Relaxed structures: Pm-3m TiRu(111) on I4/mmm TaNi2(110)

1 cell of TiRu(111) on 1 of TaNi2(110), with [1-10] along [1-10]; the film is strained by +4.0% and +2.3% in the plane and −2.5% along its normal. The learned potential PET-MAD placed the film on the substrate, for up to three pairs of terminations. DFT then relaxed up to 6 Å on each side of the interface, with the rest of the substrate held and the rest of the film rigid, and the same atoms of each slab alone.

The interface (12 Ni, 7 Ru, 6 Ta and 7 Ti atoms), relaxed in r2SCAN+rVV10:
32
Lattice="4.4333 0 0 -2.2167 3.9033 0 0 0 38.4" pbc="T T F"
Ta 2.215 0 7.36
Ni 0 1.278 7.424
Ni 2.216 2.622 7.425
Ta 4.426 0 9.546
Ni 2.205 1.28 9.528
Ni -0.013 2.622 9.524
Ta 2.217 0 11.751
Ni 0 1.301 11.751
Ni 2.217 2.602 11.751
Ta 4.395 0.016 13.959
Ni 2.124 1.309 13.993
Ni -0.09 2.621 13.969
Ni 0.272 1.324 16.103
Ni 2.353 2.677 16.113
Ta 2.358 0.002 16.202
Ni 3.267 1.487 17.933
Ni 0.91 2.674 18.411
Ta 0.749 0.052 18.901
Ru 2.778 1.224 20.17
Ti 0.593 2.546 20.884
Ru -1.639 3.823 21.745
Ti 2.803 1.225 22.646
Ru 0.584 2.522 23.485
Ti -1.629 3.821 24.346
Ru 2.807 1.21 25.194
Ti 0.59 2.511 26.057
Ru -1.627 3.803 26.93
Ti 2.806 1.197 27.813
Ru 0.588 2.493 28.659
Ti -1.628 3.792 29.576
Ru 2.806 1.186 30.232
Ti 0.589 2.47 31.05

The strained slab of Pm-3m TiRu(111) alone (7 Ru and 7 Ti atoms), relaxed in r2SCAN+rVV10:
14
Lattice="4.4333 0 0 -2.2167 3.9033 0 0 0 24" pbc="T T F"
Ru 2.807 1.327 6.64
Ti 0.591 2.608 7.296
Ru 0.585 0.002 8.126
Ti 2.806 1.3 8.927
Ru 0.595 2.598 9.83
Ti -1.623 3.892 10.668
Ru 2.814 1.282 11.547
Ti 0.597 2.583 12.409
Ru -1.62 3.875 13.283
Ti 2.813 1.27 14.166
Ru 0.595 2.566 15.011
Ti -1.621 3.865 15.928
Ru 2.813 1.258 16.585
Ti 0.596 2.542 17.403

The interface (12 Ni, 7 Ru, 6 Ta and 7 Ti atoms), relaxed in r2SCAN+rVV10:
32
Lattice="4.4333 0 0 -2.2167 3.9033 0 0 0 38.4" pbc="T T F"
Ta 2.215 0 7.34
Ni 0 1.278 7.404
Ni 2.216 2.622 7.405
Ta 4.426 0 9.527
Ni 2.205 1.28 9.509
Ni -0.013 2.622 9.504
Ta 2.217 0 11.731
Ni 0 1.301 11.731
Ni 2.217 2.602 11.731
Ta -0.011 0.025 13.949
Ni 2.199 1.303 13.926
Ni -0.019 2.599 13.961
Ni 2.214 2.667 16.064
Ta -0.004 3.872 16.156
Ni 0.001 1.3 16.329
Ni 2.234 1.42 18.048
Ni 0.014 2.683 18.409
Ta 0.013 0.091 18.659
Ti 2.224 1.29 20.272
Ru 0.009 2.596 21.006
Ti -2.205 3.9 21.817
Ru 2.231 1.301 22.736
Ti 0.019 2.598 23.577
Ru -2.195 3.892 24.427
Ti 2.243 1.283 25.28
Ru 0.026 2.584 26.142
Ti -2.191 3.877 27.04
Ru 2.242 1.27 27.867
Ti 0.025 2.564 28.787
Ru -2.192 3.866 29.547
Ti 2.241 1.254 30.424
Ru 0.028 2.544 31.046

The strained slab of Pm-3m TiRu(111) alone (7 Ru and 7 Ti atoms), relaxed in r2SCAN+rVV10:
14
Lattice="4.4333 0 0 -2.2167 3.9033 0 0 0 24" pbc="T T F"
Ti 2.245 1.387 6.629
Ru 0.034 2.671 7.428
Ti 0.032 0.067 8.117
Ru 2.246 1.367 9.022
Ti 0.03 2.663 9.895
Ru 0.025 0.056 10.751
Ti 2.247 1.348 11.607
Ru 0.03 2.649 12.469
Ti 0.03 0.038 13.366
Ru 2.246 1.335 14.194
Ti 0.029 2.629 15.114
Ru 0.029 0.028 15.874
Ti 2.245 1.319 16.751
Ru 0.032 2.609 17.373
